Relaxed structures from a DFT study of the Ga vacancy at the As core of the 90° Shockley partial in GaAs (F-43m)

They can include metastable forms and reference structures, such as a clean host or a free molecule. Learned potentials proposed many of the starting structures, and made any amorphous part.

The defect in the dipole's cell (As288Ga287, charge +1, net moment 0.2 μB), relaxed in r2SCAN:
575
Lattice="19.6274 -19.6999 0.0151 21.968 19.6999 -0.0305 0 0 16.0337" pbc="T T T"
As 10.975 -10.28 0.01
As 17.957 -10.263 0.004
As 24.882 -10.223 0.001
Ga 20.277 -9.438 0.003
As 20.324 -6.978 0.006
As 27.221 -6.964 0.006
Ga 15.698 -6.154 0
Ga 8.601 -6.134 0.012
Ga 22.645 -6.149 0.004
Ga 29.526 -6.148 0.025
As 8.509 -3.667 0.015
As 15.826 -3.691 0
As 22.772 -3.69 0.004
As 29.619 -3.696 0.021
Ga 3.813 -2.873 0.007
Ga 18.189 -2.876 0.005
Ga 25.097 -2.853 -0.002
As 18.527 -0.428 0.005
Ga 1.102 0.419 0.002
As 21.14 2.869 -0.001
As 14.346 3.006 -0.003
Ga 30.578 3.541 0.002
Ga 23.476 3.704 -0.005
Ga 16.64 3.754 0
As 30.595 6.061 0.006
As 16.708 6.189 0.008
As 23.583 6.16 -0.003
Ga 32.923 6.916 -0.02
Ga 19.009 6.99 -0.001
Ga 25.917 6.97 -0.003
As 12.133 9.428 -0.009
As 19.028 9.434 0.004
As 25.95 9.434 -0.006
Ga 14.432 10.22 0.027
Ga 28.276 10.249 0.003
Ga 21.326 10.262 -0.007
As 21.287 12.717 -0.011
As 28.251 12.72 -0.012
Ga 16.696 13.468 -0.007
Ga 23.588 13.539 -0.017
As 23.478 15.997 -0.028
Ga 18.848 16.799 -0.026
As 3.461 -0.417 0.056
Ga 7.891 0.428 0.068
As 14.407 12.656 0.068
Ga 31.925 -2.867 0.23
Ga 13.897 0.62 0.252
As 32.542 -0.484 0.65
Ga 11.621 0.621 1.333
As 34.748 -0.65 1.78
Ga 12.175 -6.073 1.945
As 12.236 -3.58 1.862
Ga 24.331 0.424 1.942
Ga 39.234 0.415 1.937
As 10.961 2.941 1.903
As 16.953 -16.831 1.987
Ga 19.256 -15.993 2
As 19.152 -13.54 2.003
As 26.038 -13.495 1.989
Ga 14.448 -12.768 2.005
Ga 21.456 -12.713 2.004
As 14.459 -10.278 2.003
As 21.433 -10.259 2.005
As 28.306 -10.244 1.993
Ga 30.615 -9.485 2.006
Ga 9.816 -9.415 2.019
Ga 16.79 -9.445 2.01
Ga 23.735 -9.426 2.007
As 30.613 -7.062 2.012
As 16.839 -6.972 2.018
As 23.773 -6.976 2.007
As 9.829 -6.915 2.01
Ga 19.177 -6.158 2.012
Ga 26.08 -6.161 2.004
As 5.026 -3.676 2.019
As 19.307 -3.696 2.02
As 26.18 -3.709 2.002
Ga 35.121 -3.053 2.022
Ga 21.65 -2.861 2.006
Ga 28.489 -2.913 2.009
Ga 14.674 -2.827 1.985
As 28.813 -0.466 1.962
As 21.97 -0.413 1.991
Ga 17.489 0.424 2.026
As 4.229 2.877 1.995
As 17.71 2.876 2.007
As 24.628 2.871 1.993
Ga 34.105 3.527 1.98
Ga 20.023 3.699 2.005
Ga 27.004 3.665 2
Ga 6.479 3.769 1.961
Ga 13.207 3.831 1.98
As 34.088 6.044 1.98
As 27.084 6.135 1.997
As 13.266 6.247 2.005
As 20.129 6.152 2.004
Ga 29.441 6.914 2.02
Ga 8.695 7.028 1.951
Ga 15.575 6.992 2.012
Ga 22.441 6.984 2.001
As 15.582 9.426 2.026
As 22.476 9.442 1.999
As 29.463 9.412 2.001
Ga 17.878 10.24 2.009
Ga 24.791 10.265 1.996
As 17.839 12.682 2.008
As 24.765 12.728 1.99
Ga 20.121 13.524 1.994
Ga 27.082 13.558 1.994
As 20.01 15.977 1.979
Ga 22.287 16.814 1.973
As 21.951 19.27 1.963
Ga 32.898 -6.273 2.113
Ga 7.344 -2.81 2.057
As 15.182 -0.404 2.067
Ga 4.63 0.432 2.052
As 31.678 2.733 2.098
As 32.857 -3.852 2.235
As 7.022 -0.352 2.196
Ga 31.122 0.291 2.436
As 11.758 -0.369 3.671
Ga 11.171 -2.771 3.918
As 38.088 -0.437 3.915
Ga 27.664 0.401 3.909
Ga 35.694 0.393 3.863
Ga 9.848 3.821 3.934
As 9.84 6.246 3.948
As 20.422 -16.824 4.006
Ga 22.71 -15.986 4.01
As 15.664 -13.554 4.004
As 22.605 -13.539 4.009
Ga 17.982 -12.725 4.007
Ga 24.895 -12.711 4.007
As 10.98 -10.277 4.018
As 17.965 -10.264 4.009
As 24.861 -10.268 4.009
Ga 27.157 -9.464 4.002
Ga 13.3 -9.405 4
Ga 20.283 -9.441 4.01
As 20.328 -6.983 4.011
As 27.162 -7.035 4.01
As 13.324 -6.91 3.983
Ga 29.473 -6.315 4.016
Ga 22.644 -6.151 4.01
Ga 15.68 -6.121 4.019
Ga 8.674 -6.027 4.02
As 29.465 -3.905 4.008
As 36.251 -3.787 4.04
As 22.766 -3.697 4.009
As 15.778 -3.649 4.032
As 8.695 -3.511 4.024
Ga 3.788 -2.884 4.011
Ga 18.163 -2.856 4.02
Ga 25.087 -2.872 4.003
As 3.445 -0.427 4.008
As 25.354 -0.421 3.983
Ga 1.111 0.424 3.982
Ga 20.871 0.421 4.023
As 28.147 2.827 4.023
As 35.399 2.839 3.972
As 14.284 2.886 3.966
As 21.148 2.869 4.006
As 7.566 2.998 3.986
Ga 16.583 3.696 4.007
Ga 23.486 3.7 3.999
Ga 37.729 3.683 3.962
As 16.681 6.148 4.015
As 23.595 6.162 4
Ga 32.937 6.922 3.991
Ga 12.133 7.033 4.008
Ga 18.987 6.962 4.007
Ga 25.929 6.982 3.998
As 19.017 9.41 4.007
As 12.128 9.455 4.013
As 25.971 9.453 3.995
Ga 14.441 10.206 4.04
Ga 21.315 10.249 4.002
Ga 28.304 10.284 3.998
As 21.279 12.704 3.996
As 28.309 12.774 3.989
Ga 16.699 13.472 4.024
Ga 23.578 13.53 3.99
As 23.461 15.986 3.979
Ga 18.857 16.813 3.98
As 18.51 -0.409 4.07
Ga 14.061 0.42 4.061
Ga 30.577 3.589 4.096
As 30.593 6.083 4.057
As 14.425 12.63 4.078
Ga 31.682 -3.037 4.249
Ga 8.045 0.613 4.259
As 31.15 -0.645 4.793
Ga 10.316 0.615 5.348
As 28.848 -0.616 5.789
As 34.786 -0.49 5.923
Ga 39.253 0.416 5.917
As 10.935 2.936 5.914
As 16.947 -16.83 6.005
Ga 19.254 -15.997 6.012
As 19.15 -13.542 6.016
As 26.036 -13.495 6.024
Ga 14.497 -12.717 6.011
Ga 21.454 -12.719 6.017
As 21.427 -10.264 6.018
As 14.481 -10.244 6.002
As 28.307 -10.247 6.007
Ga 30.61 -9.467 6.035
Ga 9.819 -9.412 6.022
Ga 16.81 -9.431 6.013
Ga 23.728 -9.437 6.013
As 16.854 -6.967 6.011
As 23.758 -6.99 6.017
As 30.607 -7.042 6.045
As 9.83 -6.915 6.022
Ga 19.189 -6.154 6.015
Ga 26.064 -6.194 6.017
Ga 12.174 -6.07 6.006
As 26.133 -3.752 6.021
As 5.005 -3.701 6.007
As 19.318 -3.696 6.014
As 12.228 -3.574 6.004
Ga 28.435 -3.02 6
Ga 35.084 -2.951 6.017
Ga 21.66 -2.865 6.016
Ga 7.316 -2.833 6.009
As 21.983 -0.418 6.022
Ga 4.476 0.436 6.034
Ga 24.314 0.436 6.008
As 4.222 2.888 6.003
As 17.691 2.868 6.014
As 24.618 2.881 6.01
Ga 13.225 3.736 5.975
Ga 20.015 3.688 6.008
Ga 26.982 3.692 6
Ga 34.232 3.669 6.021
Ga 6.487 3.77 6.017
As 20.124 6.144 6.009
As 34.148 6.138 6
As 13.252 6.18 5.998
As 27.076 6.156 6.008
Ga 8.7 7.019 5.969
Ga 15.555 6.97 6.021
Ga 22.439 6.975 6.003
Ga 29.423 6.961 6.033
As 15.576 9.409 6.041
As 22.474 9.433 6.003
As 29.457 9.442 6.011
Ga 17.878 10.216 6.014
Ga 24.789 10.255 5.998
As 17.851 12.656 6.012
As 24.758 12.716 5.992
Ga 20.126 13.525 6
Ga 27.073 13.539 5.987
As 20.017 15.981 5.985
Ga 22.295 16.82 5.985
As 21.984 19.281 5.958
Ga 32.907 -6.282 6.097
Ga 14.64 -2.797 6.059
As 6.777 -0.411 6.095
Ga 17.337 0.425 6.072
As 31.904 2.811 6.13
As 32.871 -3.856 6.186
As 14.935 -0.341 6.198
Ga 32.556 0.427 6.473
As 10.191 -0.396 7.677
Ga 10.829 -2.798 7.919
Ga 27.925 0.417 7.933
Ga 35.931 0.379 7.881
Ga 9.864 3.79 7.933
As 20.423 -16.824 8.02
Ga 22.71 -15.987 8.024
As 15.67 -13.541 8.021
As 22.615 -13.532 8.022
Ga 17.986 -12.715 8.024
Ga 24.896 -12.668 8.017
As 10.98 -10.266 8.031
As 17.965 -10.252 8.023
As 24.878 -10.227 8.019
Ga 13.31 -9.429 8.011
Ga 20.284 -9.432 8.023
Ga 27.182 -9.42 8.011
As 20.327 -6.973 8.025
As 27.209 -6.976 8.023
As 13.354 -6.95 7.991
Ga 29.515 -6.177 8.043
Ga 8.602 -6.131 8.026
Ga 15.702 -6.149 8.019
Ga 22.647 -6.147 8.025
As 36.241 -3.804 7.999
As 8.51 -3.664 8.031
As 15.828 -3.687 8.019
As 22.773 -3.688 8.026
As 29.576 -3.725 8.045
Ga 3.818 -2.873 8.023
Ga 18.192 -2.874 8.025
Ga 25.1 -2.856 8.025
As 18.528 -0.427 8.025
As 25.518 -0.416 7.954
As 38.235 -0.444 7.954
Ga 1.109 0.421 8.022
Ga 20.861 0.422 8.012
As 35.431 2.815 8.016
As 7.617 2.897 8
As 21.138 2.869 8.015
As 28.185 2.86 7.982
As 14.341 3.007 8.014
Ga 23.474 3.705 8.011
Ga 37.739 3.696 7.999
Ga 16.637 3.753 8.017
As 30.598 6.099 8.029
As 9.835 6.22 7.968
As 16.706 6.188 8.024
As 23.582 6.161 8.012
Ga 32.937 6.938 8.01
Ga 12.134 6.999 8.001
Ga 19.008 6.987 8.016
Ga 25.913 6.975 8.011
As 12.133 9.428 8.013
As 19.031 9.429 8.019
As 25.949 9.438 8.008
Ga 14.434 10.216 8.048
Ga 21.328 10.261 8.008
Ga 28.274 10.258 8.012
As 21.291 12.715 8.003
As 28.251 12.726 8.002
Ga 16.7 13.459 8.006
Ga 23.591 13.54 7.999
As 23.483 15.998 7.989
Ga 18.858 16.792 7.992
As 3.466 -0.417 8.075
Ga 7.89 0.431 8.084
Ga 30.596 3.609 8.088
As 14.411 12.651 8.091
Ga 31.894 -3 8.253
Ga 13.897 0.62 8.264
As 32.445 -0.61 8.764
Ga 11.613 0.621 9.361
As 34.745 -0.633 9.76
As 12.234 -3.579 9.88
As 10.958 2.943 9.921
As 16.967 -16.828 10.025
Ga 19.267 -15.989 10.028
As 19.158 -13.536 10.026
As 26.04 -13.49 10.008
Ga 14.455 -12.762 10.028
Ga 21.462 -12.709 10.025
As 14.462 -10.273 10.022
As 21.437 -10.254 10.025
As 28.309 -10.237 10.012
Ga 30.618 -9.478 10.028
Ga 9.817 -9.408 10.037
Ga 16.794 -9.442 10.029
Ga 23.74 -9.421 10.027
As 16.841 -6.97 10.036
As 23.779 -6.971 10.028
As 30.615 -7.048 10.039
As 9.829 -6.909 10.028
Ga 19.179 -6.156 10.031
Ga 26.087 -6.153 10.026
Ga 12.176 -6.071 9.963
As 5.028 -3.675 10.037
As 19.31 -3.694 10.039
As 26.191 -3.701 10.029
Ga 35.119 -3.052 10.019
Ga 21.654 -2.859 10.028
Ga 14.671 -2.828 10.002
As 28.843 -0.455 9.998
As 21.981 -0.412 10.011
Ga 17.485 0.427 10.042
Ga 24.349 0.425 9.967
Ga 39.263 0.419 9.985
As 4.231 2.88 10.014
As 17.709 2.878 10.023
As 24.632 2.874 10.003
Ga 34.123 3.538 10.03
Ga 20.023 3.7 10.021
Ga 27.007 3.67 10.011
Ga 6.481 3.772 9.979
Ga 13.205 3.831 9.999
As 27.082 6.142 10.007
As 34.095 6.053 10.006
As 13.266 6.248 10.023
As 20.129 6.152 10.021
Ga 29.429 6.948 10.031
Ga 8.698 7.032 9.969
Ga 15.576 6.991 10.032
Ga 22.441 6.985 10.018
As 15.585 9.425 10.046
As 22.477 9.442 10.015
As 29.458 9.436 10.015
Ga 17.882 10.236 10.023
Ga 24.792 10.267 10.012
As 17.845 12.676 10.019
As 24.766 12.729 10.007
Ga 20.127 13.521 10.008
Ga 27.083 13.56 10.011
As 20.017 15.973 9.995
Ga 22.294 16.813 9.991
As 21.97 19.27 9.991
Ga 32.906 -6.279 10.141
Ga 28.501 -2.899 10.055
Ga 7.346 -2.809 10.075
As 15.174 -0.404 10.086
Ga 4.633 0.434 10.071
As 31.686 2.777 10.142
As 7.026 -0.35 10.215
As 32.861 -3.85 10.288
Ga 31.109 0.371 10.586
As 11.758 -0.369 11.695
Ga 11.169 -2.773 11.937
As 38.07 -0.447 11.929
As 20.431 -16.821 12.03
Ga 22.717 -15.98 12.032
As 15.654 -13.569 12.026
As 22.614 -13.53 12.029
Ga 17.974 -12.732 12.028
Ga 24.904 -12.698 12.026
As 10.978 -10.276 12.036
As 17.962 -10.269 12.028
As 24.877 -10.25 12.028
Ga 13.297 -9.408 12.019
Ga 20.282 -9.443 12.029
Ga 27.175 -9.436 12.021
As 20.33 -6.983 12.03
As 27.193 -6.996 12.031
As 13.323 -6.911 12.001
Ga 29.507 -6.25 12.045
Ga 15.678 -6.123 12.037
Ga 22.647 -6.148 12.03
Ga 8.672 -6.026 12.039
As 29.536 -3.817 12.048
As 36.255 -3.791 12.04
As 22.775 -3.694 12.029
As 15.776 -3.649 12.05
As 8.694 -3.51 12.044
Ga 3.79 -2.885 12.03
Ga 18.16 -2.857 12.037
Ga 25.097 -2.865 12.032
As 3.451 -0.426 12.029
As 25.385 -0.416 12.006
Ga 35.637 0.325 11.974
Ga 1.12 0.425 12.008
Ga 20.87 0.421 12.037
Ga 27.704 0.412 11.964
As 28.146 2.849 12.027
As 35.384 2.792 12.011
As 14.285 2.888 11.984
As 21.149 2.87 12.021
As 7.569 3.002 12.004
Ga 16.585 3.696 12.025
Ga 23.487 3.7 12.013
Ga 37.709 3.665 11.992
Ga 9.85 3.825 11.953
As 16.683 6.148 12.033
As 23.596 6.162 12.016
As 9.842 6.252 11.966
Ga 32.93 6.922 12.018
Ga 12.136 7.034 12.025
Ga 18.989 6.964 12.025
Ga 25.93 6.983 12.014
As 19.018 9.412 12.025
As 12.132 9.461 12.031
As 25.97 9.455 12.012
Ga 21.317 10.249 12.02
Ga 28.301 10.289 12.018
As 21.279 12.704 12.014
As 28.307 12.778 12.009
Ga 16.705 13.476 12.03
Ga 23.579 13.528 12.008
As 23.462 15.985 11.999
Ga 18.861 16.812 11.992
As 18.507 -0.409 12.084
Ga 14.06 0.421 12.082
As 30.578 6.123 12.056
Ga 14.445 10.209 12.059
As 14.43 12.636 12.103
Ga 30.567 3.64 12.159
Ga 31.749 -2.877 12.303
Ga 8.046 0.616 12.277
As 31.444 -0.401 12.965
Ga 10.318 0.617 13.373
As 28.973 -0.526 13.826
As 34.525 -0.546 13.923
Ga 39.231 0.402 13.938
As 10.936 2.94 13.932
As 16.941 -16.84 14.025
Ga 19.247 -16 14.03
As 19.148 -13.544 14.033
As 26.041 -13.49 14.041
Ga 14.451 -12.765 14.027
Ga 21.454 -12.717 14.034
As 14.461 -10.275 14.018
As 21.432 -10.261 14.034
As 28.312 -10.237 14.024
Ga 16.793 -9.451 14.029
Ga 9.816 -9.415 14.04
Ga 23.735 -9.426 14.03
As 16.845 -6.98 14.027
As 23.774 -6.976 14.034
As 9.828 -6.916 14.04
Ga 19.181 -6.162 14.031
Ga 26.083 -6.163 14.037
Ga 12.172 -6.072 14.024
As 5.004 -3.702 14.027
As 19.313 -3.701 14.029
As 26.178 -3.718 14.04
As 12.226 -3.574 14.022
Ga 21.655 -2.867 14.031
Ga 28.481 -2.923 14.03
Ga 35.128 -2.899 14.021
Ga 7.314 -2.833 14.029
As 21.982 -0.419 14.035
Ga 24.316 0.433 14.022
As 4.228 2.89 14.022
As 17.694 2.868 14.032
As 24.613 2.88 14.025
Ga 34.086 3.529 14.019
Ga 13.228 3.735 13.994
Ga 20.018 3.689 14.024
Ga 26.975 3.69 14.012
Ga 6.491 3.772 14.036
As 20.126 6.146 14.027
As 34.097 6.055 14.012
As 13.255 6.18 14.014
As 27.074 6.155 14.025
Ga 8.703 7.026 13.987
Ga 15.557 6.97 14.038
Ga 22.441 6.974 14.021
As 22.474 9.433 14.022
As 29.454 9.442 14.031
Ga 17.878 10.223 14.03
Ga 24.79 10.253 14.018
As 17.847 12.662 14.028
As 24.757 12.715 14.012
Ga 20.123 13.525 14.017
Ga 27.072 13.537 14.008
As 20.011 15.979 14.004
Ga 22.29 16.821 14.001
As 21.972 19.28 13.973
Ga 30.614 -9.457 14.051
As 30.617 -7.025 14.063
Ga 32.909 -6.249 14.112
Ga 14.638 -2.797 14.076
As 6.778 -0.41 14.112
Ga 4.478 0.437 14.052
Ga 17.335 0.424 14.088
As 31.751 2.607 14.063
Ga 29.423 6.958 14.056
As 15.578 9.41 14.059
As 32.895 -3.822 14.212
As 14.934 -0.341 14.218
As 10.186 -0.396 15.694
Ga 35.803 0.313 15.829
Ga 10.826 -2.797 15.937
As 38.167 -0.45 15.947
Ga 27.918 0.413 15.917
As 20.423 -16.825 16.033
Ga 22.711 -15.986 16.04
As 15.649 -13.563 16.032
As 22.616 -13.532 16.037
Ga 17.969 -12.728 16.036
Ga 24.897 -12.665 16.034
Ga 13.303 -9.441 16.025
Ga 27.186 -9.41 16.028
As 13.35 -6.957 16.006
As 36.235 -3.804 16.022
As 25.508 -0.415 15.972
Ga 20.858 0.421 16.023
As 35.377 2.769 16.001
As 7.62 2.896 16.018
As 28.155 2.855 16.006
Ga 37.687 3.669 15.999
Ga 9.864 3.79 15.952
As 9.835 6.221 15.984
Ga 12.134 6.998 16.016
